Relaxed point defects in O2Sr2SeZn (R3m)

Each is one defect in a periodic cell, named by the atoms that it adds and removes. Nearby atoms may have rearranged, and its site needn't be the most stable one. Unless it was free, the lattice is the bulk crystal's, which may come from another functional.

O in place of one Sr atom (O17Se8Sr15Zn8, charge -2), loosely relaxed in r2SCAN:
48
Lattice="-7.764 -6.7238 0 7.764 -6.7238 0 1.941 -5.6032 9.0224" pbc="T T T"
O 0.016 -13.437 0.025
O 0.04 -6.815 0.012
O -1.938 -3.281 0.026
Sr 3.853 -4.444 0.642
Sr -3.904 -4.536 0.824
Sr -1.937 -7.893 0.938
Sr 2.01 -7.86 0.95
Sr -0.01 -4.493 0.872
Sr 0.026 -11.259 1.075
Sr -5.861 -7.817 1.075
Sr 5.901 -7.823 1.067
O -2.467 -11.973 2.3
O 2.305 -12.152 2.524
O 0.054 -2.643 2.534
O 0.004 -9.053 2.744
O -3.849 -8.941 2.694
O 3.919 -8.919 2.732
O -1.89 -5.672 2.704
O 1.965 -5.709 2.697
O -1.416 -12.684 3.109
Sr 5.903 -10.097 3.745
Sr 1.972 -3.41 3.72
Sr -1.888 -10.182 3.841
Sr 1.994 -10.164 3.799
Sr 0.037 -6.763 3.753
Sr -3.879 -6.718 3.778
Sr 3.992 -6.726 3.81
Se 1.951 -14.586 5.979
Se -3.854 -11.237 6.112
Se 3.926 -11.218 6.14
Se 7.803 -11.239 6.065
Se -1.938 -7.911 6.064
Se 5.865 -7.905 6.054
Se 1.948 -7.841 6.053
Se 0.04 -11.211 6.157
Zn 0.082 -15.67 7.099
Zn -1.892 -12.428 7.129
Zn 5.883 -12.419 7.117
Zn 3.911 -8.88 7.117
Zn 3.788 -15.671 7.15
Zn 1.957 -12.406 7.155
Zn 0.025 -8.987 7.18
Zn 1.965 -5.628 7.18
O 0.094 -15.699 8.971
O 3.836 -15.698 9.021
O -1.943 -12.428 9.006
O 5.88 -12.393 8.986
O 3.822 -8.873 8.988

O in place of one Sr atom (O17Se8Sr15Zn8, charge -4), loosely relaxed in r2SCAN:
48
Lattice="-7.764 -6.7238 0 7.764 -6.7238 0 1.941 -5.6032 9.0224" pbc="T T T"
O 1.76 -10.127 0.049
O -1.906 -3.54 0.024
O -3.963 -6.82 0.12
Sr 5.831 -7.864 0.358
Sr 3.906 -4.304 0.763
Sr 0.137 -4.6 0.872
Sr -4.025 -4.495 0.944
Sr 1.97 -7.883 1.014
Sr -1.962 -7.812 1.01
Sr -0.155 -11.303 1.211
Sr -6.071 -7.817 1.347
O 6.267 -7.628 2.546
O 2.154 -12.168 2.631
O -2.41 -11.517 2.568
O 3.628 -9.131 2.571
O 2.03 -5.826 2.645
O 0.515 -3.012 2.602
O -1.859 -5.716 2.68
O -0.004 -8.895 2.804
O -3.849 -8.716 2.796
Sr 6.101 -9.717 3.474
Sr 4.371 -6.749 3.482
Sr -5.469 -10.334 3.786
Sr 1.922 -10.106 3.839
Sr 0.085 -6.634 3.798
Sr -3.861 -6.548 3.829
Sr -1.945 -9.835 3.954
Se 1.964 -14.596 5.922
Se -0.024 -11.31 6.089
Se 7.785 -11.17 6.068
Se 3.865 -11.106 6.113
Se 5.838 -7.86 6.084
Se 1.904 -7.805 6.107
Se -3.75 -11.227 6.172
Se -1.934 -7.797 6.288
Zn 0.08 -15.61 7.085
Zn 1.961 -12.426 7.106
Zn 5.765 -12.2 7.122
Zn 2.038 -5.512 7.111
Zn 3.723 -15.673 7.216
Zn 0.048 -9.159 7.168
Zn 3.9 -8.78 7.157
Zn -1.928 -12.461 7.29
O 0.109 -15.618 8.947
O 1.954 -12.469 8.972
O -5.738 -12.215 8.967
O 5.741 -12.2 9
O 3.834 -8.781 9.009

O in place of one Sr atom (O17Se8Sr15Zn8, charge -3, atomic moments summing to 0.9 μB), relaxed in r2SCAN:
48
Lattice="-7.764 -6.7238 0 7.764 -6.7238 0 1.941 -5.6032 9.0224" pbc="T T T"
O 1.85 -10.065 0.027
O -3.9 -6.775 0.076
Sr 5.82 -7.863 0.292
Sr -3.959 -4.468 0.921
Sr 0.114 -4.496 0.886
Sr 3.955 -4.369 0.851
Sr -1.914 -7.794 0.984
Sr 1.984 -7.839 1.008
Sr -0.066 -11.246 1.135
Sr -5.915 -7.81 1.213
O 5.571 -8.037 2.547
O 2.201 -12.176 2.585
O -2.224 -11.723 2.571
O 0.379 -2.79 2.601
O 3.577 -9.113 2.651
O -1.855 -5.666 2.721
O 2.004 -5.699 2.689
O 0.001 -8.896 2.774
O -3.845 -8.804 2.756
Sr 6.038 -9.973 3.658
Sr 4.149 -6.653 3.674
Sr -5.619 -10.185 3.841
Sr 1.88 -10.16 3.849
Sr 0.083 -6.669 3.823
Sr -3.864 -6.606 3.816
Sr -1.94 -9.912 3.906
Se 1.985 -14.549 5.983
Se 0.002 -11.314 6.054
Se 7.829 -11.18 6.137
Se 3.872 -11.099 6.06
Se 1.953 -7.805 6.113
Se 5.89 -7.841 6.079
Se -3.757 -11.187 6.153
Se -1.9 -7.793 6.201
Zn 0.096 -15.595 7.128
Zn 1.983 -12.37 7.127
Zn 5.751 -12.212 7.072
Zn 0.056 -9.154 7.095
Zn 3.797 -15.626 7.19
Zn -1.889 -12.415 7.238
Zn 3.963 -8.816 7.158
Zn 2.093 -5.535 7.153
O 5.733 -12.216 8.945
O 0.113 -15.604 8.991
O 1.985 -12.385 8.996
O -5.727 -12.244 9.021
O 0.035 -9.115 8.967
O 3.91 -8.831 9.014

O in place of one Zn atom (O17Se8Sr16Zn7, charge -2), loosely relaxed in r2SCAN:
48
Lattice="-7.764 -6.7238 0 7.764 -6.7238 0 1.941 -5.6032 9.0224" pbc="T T T"
Sr 3.765 -4.476 0.45
Sr 0.131 -4.478 0.499
Sr -0.067 -11.149 0.882
Sr 1.953 -7.862 0.895
Sr -2.033 -7.841 0.94
Sr 5.909 -7.826 0.95
Sr -5.829 -7.578 0.872
Sr -3.797 -4.41 0.914
O 1.957 -3.143 1.077
O 1.942 -5.815 2.627
O -1.888 -12.312 2.658
O 1.969 -12.313 2.737
O 0.012 -9.016 2.665
O 3.865 -9.001 2.669
O -2.017 -5.546 2.724
O -3.645 -8.724 2.813
O 7.542 -8.748 2.802
Sr 1.945 -3.329 3.372
Sr -1.941 -10.099 3.749
Sr -0.006 -6.712 3.704
Sr 3.898 -6.727 3.723
Sr 1.939 -10.052 3.781
Sr 5.828 -10.031 3.81
Sr -0.035 -13.386 3.88
Sr -3.85 -6.661 3.862
Se 1.966 -14.674 5.987
Se -3.908 -11.217 5.98
Se 7.75 -11.19 5.998
Se -1.954 -7.918 6.035
Se 1.942 -7.843 5.969
Se 0.04 -11.182 6.099
Se 5.755 -7.85 6.072
Se 3.874 -11.22 6.315
Zn -0.059 -15.628 7.034
Zn 1.909 -5.655 7.031
Zn 3.887 -15.772 7.129
Zn 1.878 -12.52 7.114
Zn 5.926 -12.462 7.085
Zn -1.957 -12.358 7.062
Zn 0.07 -8.88 7.068
O 3.865 -10.212 7.786
O 0 -15.627 8.921
O -1.902 -12.219 8.939
O 9.659 -12.239 8.907
O 0.032 -8.896 8.948
O 3.891 -15.736 8.999
O 1.896 -12.473 8.985
O 5.876 -12.46 8.956

O in place of one Zn atom (O17Se8Sr16Zn7, charge -4), loosely relaxed in r2SCAN:
48
Lattice="-7.764 -6.7238 0 7.764 -6.7238 0 1.941 -5.6032 9.0224" pbc="T T T"
O 4.204 -6.899 0.01
Sr 0.111 -4.67 0.607
Sr 3.735 -4.575 0.666
Sr 2.012 -7.727 0.797
Sr -5.887 -7.616 0.797
Sr -3.796 -4.382 0.835
Sr -0.077 -11.137 0.881
Sr -2.096 -7.962 0.916
Sr 6.02 -7.888 0.954
O 1.876 -3.174 1.046
O 1.893 -12.318 2.569
O 3.898 -8.953 2.6
O -1.923 -5.564 2.588
O -1.882 -12.262 2.744
O -0.087 -8.989 2.688
O 1.953 -5.808 2.687
O -3.686 -8.877 2.805
O 7.635 -8.663 2.846
Sr 1.932 -3.298 3.405
Sr 1.922 -10.023 3.64
Sr 5.861 -10.037 3.712
Sr -3.863 -6.672 3.685
Sr -0.028 -6.716 3.731
Sr 3.928 -6.739 3.745
Sr 0.003 -13.317 3.932
Sr -1.932 -10.068 3.872
Se 3.841 -11.157 5.525
Se 1.992 -14.531 6.023
Se -3.915 -11.179 6.027
Se 7.683 -11.144 5.967
Se 1.933 -7.804 5.977
Se 0.087 -11.118 6.141
Se 5.776 -7.812 6.095
Se -1.991 -7.744 6.11
Zn -0.005 -15.616 7.018
Zn 1.809 -5.586 6.982
Zn 3.869 -15.674 7.118
Zn -1.878 -12.309 7.063
Zn 0.023 -8.82 7.063
Zn 2.381 -12.198 7.261
Zn 5.45 -12.086 7.271
O 3.903 -11.322 8.357
O 1.902 -18.923 8.864
O -0.066 -15.735 8.904
O 3.881 -15.69 9.007
O 1.715 -12.642 9.011
O -1.939 -12.224 8.957
O 0.098 -8.943 8.951

O in place of one Zn atom (O17Se8Sr16Zn7, charge -1, atomic moments summing to 0.7 μB), relaxed in r2SCAN:
48
Lattice="-7.764 -6.7238 0 7.764 -6.7238 0 1.941 -5.6032 9.0224" pbc="T T T"
Sr 0.131 -4.493 0.545
Sr 3.762 -4.487 0.519
Sr -0.071 -11.134 0.872
Sr 1.952 -7.865 0.887
Sr -2.033 -7.843 0.929
Sr 5.906 -7.83 0.946
Sr -5.827 -7.577 0.855
Sr -3.803 -4.412 0.902
O 1.95 -3.134 1.079
O -1.897 -12.3 2.649
O 1.937 -5.794 2.626
O 1.97 -12.31 2.723
O 0.024 -9.005 2.665
O 3.855 -8.997 2.667
O -2.003 -5.558 2.716
O 7.545 -8.752 2.799
O -3.645 -8.726 2.814
Sr 1.949 -3.309 3.378
Sr -1.928 -10.088 3.742
Sr -0.005 -6.707 3.691
Sr 3.896 -6.712 3.691
Sr -0.022 -13.373 3.848
Sr 1.938 -10.056 3.767
Sr 5.82 -10.036 3.777
Sr -3.857 -6.654 3.856
Se 1.945 -14.676 5.994
Se -3.909 -11.216 5.969
Se 7.727 -11.203 6.006
Se -1.925 -7.919 6.04
Se 1.966 -7.834 5.992
Se 0.055 -11.194 6.097
Se 5.738 -7.845 6.054
Se 3.873 -11.207 6.327
Zn -0.084 -15.655 7.049
Zn 1.916 -5.635 7.047
Zn 3.889 -15.776 7.12
Zn 1.874 -12.544 7.129
Zn 5.928 -12.483 7.114
Zn -1.967 -12.356 7.055
Zn 0.099 -8.915 7.095
O 3.876 -10.217 7.778
O 1.888 -18.95 8.913
O -0.024 -15.635 8.922
O -1.897 -12.219 8.923
O 3.891 -15.73 8.984
O 1.901 -12.47 8.987
O 5.871 -12.452 8.972
O 0.044 -8.908 8.962

O in place of one Zn atom (O17Se8Sr16Zn7, charge +1, atomic moments summing to 0.7 μB), loosely relaxed in r2SCAN:
48
Lattice="-7.764 -6.7238 0 7.764 -6.7238 0 1.941 -5.6032 9.0224" pbc="T T T"
O -0.045 -6.75 0.04
O 3.931 -6.765 0.033
Sr -5.829 -7.961 0.74
Sr 0.034 -11.232 0.855
Sr -1.96 -7.907 0.889
Sr 5.852 -7.896 0.908
Sr 1.939 -7.836 0.903
Sr -3.919 -4.5 0.865
Sr -0.142 -4.558 0.954
Sr 4.023 -4.582 0.965
O -3.906 -9.002 2.607
O 0.03 -2.294 2.613
O -1.945 -12.3 2.672
O 1.968 -12.294 2.678
O -0.013 -8.982 2.705
O 3.896 -8.973 2.712
O -1.954 -5.564 2.697
O 1.953 -5.57 2.677
Sr -3.895 -6.769 3.647
Sr 0.03 -13.445 3.683
Sr 0.005 -6.716 3.738
Sr -1.937 -10.088 3.794
Sr 1.945 -10.055 3.775
Sr 5.823 -10.059 3.798
Sr 3.886 -6.729 3.792
Sr 1.952 -3.373 3.788
Se 1.966 -14.471 6.045
Se -1.989 -7.757 6.043
Se 1.905 -7.828 6.03
Se 5.864 -7.81 6.024
Se -3.88 -11.18 6.074
Se -0.011 -11.182 6.056
Se 7.773 -11.178 6.066
Se 3.884 -11.006 6.418
Zn 3.872 -15.662 7.126
Zn -0.021 -15.649 7.116
Zn -1.944 -12.334 7.119
Zn 0.006 -8.928 7.11
Zn 1.947 -5.623 7.111
Zn 1.854 -12.298 7.2
Zn 5.912 -12.308 7.195
O 3.883 -9.288 7.406
O 3.891 -9.335 8.835
O 0.026 -15.716 8.983
O 3.879 -15.663 8.993
O -1.962 -12.37 9
O -0.031 -8.983 8.979
O 1.966 -5.646 8.991

Se in place of one Sr atom (O16Se9Sr15Zn8, charge +2), loosely relaxed in r2SCAN:
48
Lattice="-7.764 -6.7238 0 7.764 -6.7238 0 1.941 -5.6032 9.0224" pbc="T T T"
O -2.009 -10.166 0.017
O 2.021 -10.172 0.026
O 0.001 -6.854 0.004
O -3.883 -6.687 0.042
O 3.888 -6.674 0.003
Sr 5.869 -7.778 0.743
Sr 0 -11.183 0.78
Sr -5.874 -7.778 0.751
Sr -0.011 -4.654 0.77
Sr -3.687 -4.417 0.81
Sr 3.689 -4.403 0.786
Sr -1.98 -7.925 0.892
Sr 1.981 -7.919 0.878
O -0.003 -8.989 2.716
O 3.826 -9.003 2.735
O -2.002 -5.525 2.721
O 1.994 -5.52 2.686
O -1.358 -12.666 2.826
O 1.366 -12.663 2.825
O -3.81 -9.002 2.751
O 7.766 -8.294 2.804
Se 0.005 -13.46 3.602
Sr 0.009 -6.687 3.746
Sr 3.861 -6.791 3.818
Sr -5.727 -10.058 3.862
Sr -1.85 -10.064 3.877
Sr 1.867 -10.067 3.85
Sr 5.731 -10.052 3.876
Sr -3.851 -6.798 3.865
Se -3.819 -11.223 6.024
Se 7.736 -11.187 6.003
Se 1.924 -7.822 5.988
Se 1.952 -14.634 6.128
Se 0.018 -11.213 6.146
Se 3.845 -11.222 6.095
Se -1.928 -7.839 6.1
Se 5.802 -7.844 6.131
Zn 1.948 -5.554 6.996
Zn -0.03 -15.71 7.15
Zn 1.92 -12.429 7.142
Zn 5.822 -12.305 7.135
Zn 0.049 -8.966 7.102
Zn 3.836 -8.927 7.099
Zn 3.908 -15.721 7.162
Zn -1.906 -12.34 7.174
O 1.942 -5.54 8.867
O 0.131 -8.891 8.99
O 3.726 -8.906 8.989

Se in place of one Sr atom (O16Se9Sr15Zn8, charge -2), loosely relaxed in r2SCAN:
48
Lattice="-7.764 -6.7238 0 7.764 -6.7238 0 1.941 -5.6032 9.0224" pbc="T T T"
O 1.963 -10.115 0.034
O -0.015 -6.811 0.067
O -1.942 -3.195 0.064
Sr -3.813 -4.503 0.818
Sr -0.017 -4.473 0.846
Sr -0.049 -11.178 0.877
Sr -5.89 -7.887 0.901
Sr 1.97 -7.882 0.948
Sr 3.839 -4.531 0.875
Sr -2.009 -7.872 0.954
Sr 5.908 -7.735 1.14
O -2.366 -12.184 2.518
O 2.384 -12.099 2.453
O -0.053 -2.707 2.545
O -3.882 -8.963 2.708
O -0.017 -9.002 2.71
O -2.015 -5.704 2.707
O 1.884 -5.645 2.705
O 3.818 -8.931 2.766
Se 0.882 -12.889 3.284
Sr 5.792 -10.122 3.736
Sr -0.041 -6.733 3.742
Sr -1.912 -10.242 3.8
Sr 3.857 -6.692 3.811
Sr 1.875 -3.329 3.77
Sr 1.891 -10.074 3.864
Sr -3.906 -6.809 3.876
Se 5.849 -7.852 5.985
Se -3.897 -11.208 6.085
Se 3.846 -11.241 6.122
Se 7.718 -11.222 6.059
Se -1.947 -7.883 6.055
Se 1.927 -7.837 6.076
Se 1.96 -14.633 6.197
Se -0.024 -11.128 6.302
Zn -0.032 -15.677 7.121
Zn -1.962 -12.389 7.122
Zn 5.814 -12.395 7.145
Zn 3.95 -8.937 7.086
Zn 1.908 -5.595 7.109
Zn 3.868 -15.691 7.186
Zn 1.884 -12.393 7.207
Zn -0.005 -8.885 7.225
O -0.049 -15.689 8.996
O -1.992 -12.401 8.997
O 5.848 -12.403 9.008
O 9.692 -12.293 8.971
O 3.858 -8.948 8.954

Se in place of one Sr atom (O16Se9Sr15Zn8, charge -4), relaxed in r2SCAN:
48
Lattice="-7.764 -6.7238 0 7.764 -6.7238 0 1.941 -5.6032 9.0224" pbc="T T T"
O -0.015 -6.78 0.043
O 1.915 -3.209 0.039
O -1.888 -10.048 0.105
O 1.943 -10.044 0.086
Sr -0.061 -4.432 0.529
Sr -5.792 -7.668 0.843
Sr 5.819 -7.64 0.829
Sr -2.019 -7.797 1.033
Sr 1.993 -7.793 1.039
Sr -3.859 -4.423 0.983
Sr 3.872 -4.427 0.963
Sr 0.021 -11.263 1.197
O -2.182 -11.909 2.51
O 2.191 -11.894 2.533
O -3.944 -8.926 2.634
O 0.014 -8.895 2.746
O 3.953 -8.935 2.668
O -2.359 -5.901 2.735
O 2.343 -5.906 2.747
O -0.022 -4.329 2.799
Se 0.01 -14.562 3.147
Sr -0.009 -6.497 3.642
Sr 1.903 -3.492 3.702
Sr 3.471 -13.446 3.798
Sr 5.859 -10.194 3.759
Sr -1.971 -9.955 3.773
Sr 1.987 -9.946 3.801
Sr 4.295 -6.723 3.785
Se -1.995 -7.769 6.043
Se -3.827 -11.137 6.055
Se 0.051 -11.136 6.094
Se 3.809 -11.14 6.147
Se 1.943 -7.767 6.067
Se 1.957 -14.629 6.199
Se 7.736 -11.163 6.169
Se 5.857 -7.87 6.222
Zn -1.874 -12.305 7.081
Zn 5.769 -12.286 7.11
Zn -0.068 -8.875 7.089
Zn 1.979 -5.51 7.058
Zn 1.904 -12.422 7.181
Zn 3.904 -8.832 7.181
Zn 0.042 -15.661 7.269
Zn 3.868 -15.626 7.257
O 1.981 -18.92 8.914
O -1.879 -12.226 8.948
O 5.755 -12.255 8.971
O -0.057 -8.752 8.966

Se in place of one Sr atom (O16Se9Sr15Zn8, charge +1, atomic moments summing to 0.8 μB), loosely relaxed in r2SCAN:
48
Lattice="-7.764 -6.7238 0 7.764 -6.7238 0 1.941 -5.6032 9.0224" pbc="T T T"
O -1.991 -10.127 0.026
O 2.007 -10.128 0.028
O 0.001 -6.781 0.034
O -3.89 -6.695 0.04
O 3.887 -6.684 0.018
Sr 0.003 -11.191 0.784
Sr -5.867 -7.815 0.78
Sr 5.861 -7.807 0.776
Sr 3.746 -4.42 0.838
Sr -1.97 -7.885 0.915
Sr 1.967 -7.883 0.913
Sr -0.013 -4.564 0.851
Sr -3.747 -4.436 0.851
O -3.829 -8.993 2.742
O -0.002 -8.973 2.72
O 3.84 -8.99 2.736
O -2.003 -5.549 2.728
O 1.998 -5.542 2.708
O -1.56 -12.511 2.781
O 1.585 -12.509 2.787
O 7.77 -8.736 2.755
Se 0.011 -13.483 3.247
Sr 1.877 -10.088 3.838
Sr 3.898 -6.772 3.821
Sr 0.007 -6.687 3.76
Sr -1.86 -10.087 3.855
Sr -5.775 -10.044 3.853
Sr 5.783 -10.041 3.855
Sr -3.887 -6.78 3.854
Se -3.837 -11.208 6.047
Se 7.737 -11.192 6.045
Se 1.929 -7.84 6.004
Se 1.943 -14.603 6.134
Se 0.013 -11.226 6.134
Se 3.857 -11.221 6.095
Se -1.93 -7.836 6.097
Se 5.812 -7.837 6.123
Zn 1.947 -5.587 7.011
Zn 0.032 -9 7.109
Zn 3.868 -8.932 7.104
Zn -0.019 -15.684 7.159
Zn 3.88 -15.687 7.163
Zn 1.921 -12.392 7.169
Zn -1.913 -12.337 7.171
Zn 5.817 -12.311 7.154
O 1.944 -5.568 8.885
O 0.076 -8.918 8.994
O 3.782 -8.938 8.992

Se in place of one Sr atom (O16Se9Sr15Zn8, charge -1, atomic moments summing to 0.7 μB), loosely relaxed in r2SCAN:
48
Lattice="-7.764 -6.7238 0 7.764 -6.7238 0 1.941 -5.6032 9.0224" pbc="T T T"
O 3.942 -6.751 0.03
O -1.969 -3.302 0.036
O 0.003 -6.806 0.051
O -3.981 -6.749 0.068
Sr -0.035 -11.103 0.519
Sr 0.015 -4.468 0.815
Sr -3.839 -4.49 0.949
Sr 3.857 -4.495 0.939
Sr -5.926 -7.892 1.024
Sr -2.003 -7.822 0.96
Sr 1.983 -7.848 0.961
Sr 5.922 -7.817 1.026
O 0.022 -2.707 2.527
O -2.086 -12.331 2.595
O 2.017 -12.406 2.707
O 3.833 -9.017 2.747
O 0.006 -8.89 2.692
O -2.03 -5.662 2.731
O 2.012 -5.654 2.715
O -3.838 -9.009 2.755
Se 0.078 -12.63 3.128
Sr 0.01 -6.685 3.735
Sr -1.837 -10.155 3.786
Sr 1.854 -10.11 3.818
Sr 5.857 -10.097 3.781
Sr 3.902 -6.773 3.826
Sr 1.923 -3.38 3.8
Sr -3.885 -6.806 3.878
Se 5.826 -7.819 6.011
Se 1.94 -14.612 6.122
Se -3.858 -11.209 6.083
Se 3.873 -11.232 6.122
Se 7.755 -11.206 6.1
Se -1.901 -7.851 6.058
Se 1.935 -7.886 6.054
Se -0.016 -11.207 6.268
Zn 3.928 -15.651 7.118
Zn -0.085 -15.631 7.092
Zn 3.968 -8.929 7.117
Zn 1.957 -5.662 7.068
Zn -1.983 -12.382 7.216
Zn 1.93 -12.398 7.194
Zn 5.837 -12.347 7.183
Zn -0.001 -8.958 7.193
O 1.955 -5.602 8.941
O 3.975 -15.673 9.004
O -0.107 -15.628 8.977
O 3.912 -8.942 8.987

Se in place of one Sr atom (O16Se9Sr15Zn8, charge -3, atomic moments summing to 0.7 μB), relaxed in r2SCAN:
48
Lattice="-7.764 -6.7238 0 7.764 -6.7238 0 1.941 -5.6032 9.0224" pbc="T T T"
O 1.934 -3.199 0.018
O -1.892 -10.037 0.086
O 1.938 -10.031 0.068
O -0.02 -6.73 0.079
Sr -0.053 -4.379 0.551
Sr -5.756 -7.658 0.82
Sr 5.784 -7.64 0.797
Sr 3.877 -4.419 0.944
Sr -1.984 -7.804 1.039
Sr 1.96 -7.796 1.035
Sr -3.865 -4.41 0.959
Sr 0.018 -11.245 1.105
O -2.151 -12.014 2.496
O 2.156 -12.002 2.506
O -3.886 -8.941 2.675
O -0.001 -8.855 2.747
O 3.902 -8.945 2.69
O -2.279 -5.803 2.755
O 2.271 -5.818 2.755
O -0.015 -4.01 2.849
Se 7.759 -8.098 3.076
Sr 0 -6.427 3.625
Sr 5.724 -10.223 3.846
Sr -1.922 -10.023 3.782
Sr 1.934 -10 3.778
Sr -4.209 -6.734 3.803
Sr 4.209 -6.738 3.798
Sr 2.04 -3.508 3.801
Se -1.986 -7.775 6.014
Se 1.944 -7.776 6.036
Se -3.812 -11.159 6.108
Se 0.053 -11.153 6.085
Se 1.954 -14.601 6.19
Se 7.728 -11.177 6.182
Se 3.787 -11.149 6.165
Se 5.862 -7.852 6.189
Zn -1.844 -12.305 7.11
Zn 5.745 -12.304 7.117
Zn -0.057 -8.882 7.058
Zn 1.963 -5.544 7.069
Zn 0.037 -15.657 7.245
Zn 3.877 -15.619 7.232
Zn 1.89 -12.411 7.219
Zn 3.912 -8.831 7.163
O -5.788 -12.225 8.931
O -0.061 -8.756 8.936
O 5.722 -12.255 8.979
O -1.839 -12.225 8.976

Se in place of one Zn atom (O16Se9Sr16Zn7, charge +2), loosely relaxed in r2SCAN:
48
Lattice="-7.764 -6.7238 0 7.764 -6.7238 0 1.941 -5.6032 9.0224" pbc="T T T"
O -7.75 -6.721 0.012
O -3.896 -6.727 0.006
O -0.018 -6.709 0.019
O 3.9 -6.714 0.016
Sr 0.016 -11.175 0.894
Sr -1.958 -7.883 0.872
Sr 5.837 -7.864 0.9
Sr 1.94 -7.844 0.875
Sr -3.897 -4.471 0.914
Sr -5.825 -7.757 0.968
Sr -0.1 -4.53 0.981
Sr 3.99 -4.54 1.001
O 1.96 -12.356 2.661
O -1.972 -12.311 2.685
O -3.887 -8.974 2.65
O -0.003 -8.98 2.689
O 3.881 -8.964 2.737
O -1.92 -5.572 2.676
O 1.943 -5.573 2.667
O 0.021 -2.243 2.657
Sr 0.015 -13.424 3.714
Sr 1.932 -10.092 3.736
Sr -3.854 -6.749 3.714
Sr -0.01 -6.72 3.712
Sr -1.934 -10.081 3.788
Sr 5.837 -10.069 3.757
Sr 3.872 -6.711 3.769
Sr 1.953 -3.36 3.787
Se 1.958 -14.538 6.043
Se 7.761 -11.223 6.045
Se -1.955 -7.823 6.044
Se 3.878 -11.283 6.134
Se -3.886 -11.212 6.073
Se -0.004 -11.215 6.053
Se 1.807 -7.816 6.068
Se 5.952 -7.808 6.071
Zn 0.116 -15.763 7.141
Zn 3.887 -15.68 7.134
Zn 1.831 -12.372 7.187
Zn 5.931 -12.378 7.186
Zn -1.95 -12.233 7.17
Zn -0.114 -9.031 7.163
Se 3.885 -8.956 7.154
Zn 1.944 -5.517 7.174
O 3.895 -9.005 8.885
O -0.003 -15.716 8.995
O 3.89 -15.678 8.999
O -0.003 -8.979 9.018

Se in place of one Zn atom (O16Se9Sr16Zn7, charge +1, atomic moments summing to 0.7 μB), loosely relaxed in r2SCAN:
48
Lattice="-7.764 -6.7238 0 7.764 -6.7238 0 1.941 -5.6032 9.0224" pbc="T T T"
O 1.969 -3.412 0.134
Sr 0.019 -11.188 0.883
Sr -1.961 -7.888 0.859
Sr 1.945 -7.856 0.875
Sr 5.832 -7.878 0.879
Sr -3.885 -4.479 0.896
Sr -5.819 -7.725 0.997
Sr -0.099 -4.566 0.962
Sr 3.998 -4.584 0.993
O 1.955 -12.356 2.657
O -1.976 -12.325 2.682
O -3.863 -8.964 2.681
O -0.004 -9.002 2.673
O 3.884 -8.975 2.695
O -1.916 -5.581 2.655
O 1.941 -5.62 2.684
O -0.006 -2.236 2.679
Sr 0.01 -13.435 3.723
Sr -0.022 -6.743 3.715
Sr -1.938 -10.083 3.795
Sr 1.95 -10.095 3.752
Sr 5.823 -10.08 3.776
Sr -3.847 -6.737 3.759
Sr 3.87 -6.74 3.778
Sr 1.948 -3.365 3.754
Se 1.955 -14.56 6.042
Se 7.757 -11.219 6.038
Se 1.802 -7.829 6.012
Se 5.948 -7.825 6.038
Se -3.897 -11.233 6.068
Se 0.001 -11.22 6.051
Se 3.88 -11.227 6.064
Se -1.953 -7.842 6.054
Zn 0.095 -15.757 7.127
Zn 3.884 -15.694 7.122
Zn -1.947 -12.277 7.136
Zn 1.947 -12.325 7.137
Zn 5.823 -12.318 7.132
Zn -0.082 -9.022 7.132
Zn 1.919 -5.573 7.144
Se 3.885 -8.555 7.429
O -0.005 -15.727 8.988
O 3.893 -15.694 8.993
O -1.951 -12.333 9.003
O 1.927 -12.343 9.01
O 5.839 -12.344 9.002
O 0.01 -8.991 8.995
O 1.947 -5.61 9.014

Sr in place of one O atom (O15Se8Sr17Zn8, charge +2), loosely relaxed in r2SCAN:
48
Lattice="-7.764 -6.7238 0 7.764 -6.7238 0 1.941 -5.6032 9.0224" pbc="T T T"
Sr 5.995 -5.678 0.004
Sr -1.965 -7.83 0.841
Sr 1.987 -7.721 0.852
Sr -3.855 -4.619 0.87
Sr -0.053 -4.534 0.888
Sr -5.806 -7.842 0.967
Sr 3.563 -4.278 1.013
Sr 0.402 -10.787 1.081
Sr 5.643 -8.359 1.138
O -1.856 -12.363 2.494
O 1.93 -12.291 2.61
O -3.967 -8.995 2.629
O 1.995 -5.552 2.616
O 0.099 -8.973 2.664
O -1.955 -5.642 2.676
O -0.097 -2.243 2.674
O 3.959 -8.999 2.755
Sr -1.918 -10.104 3.706
Sr -0.007 -13.438 3.78
Sr -3.877 -6.737 3.79
Sr 0.043 -6.724 3.75
Sr 3.917 -6.689 3.785
Sr 5.841 -10.193 3.942
Sr 2.038 -10.068 3.907
Sr 1.882 -3.36 3.867
Se -3.828 -11.176 5.968
Se -0.007 -11.244 6.014
Se -1.888 -7.871 5.966
Se 1.958 -7.824 5.997
Se 1.974 -14.569 6.067
Se 7.81 -11.24 6.078
Se 5.812 -7.85 6.064
Se 3.872 -11.238 6.154
Zn 0.005 -15.611 7.049
Zn 5.803 -12.424 7.041
Zn 0.05 -8.999 7.04
Zn 3.963 -15.692 7.069
Zn -1.968 -12.326 7.091
Zn 1.89 -12.343 7.128
Zn 3.838 -8.933 7.109
Zn 2.31 -5.745 7.436
O 4.109 -15.545 8.939
O -0.022 -9.134 8.908
O 0.051 -15.717 8.982
O -1.983 -12.406 8.967
O 1.93 -12.362 9.006
O 5.916 -12.324 8.966
O 3.734 -8.878 8.983
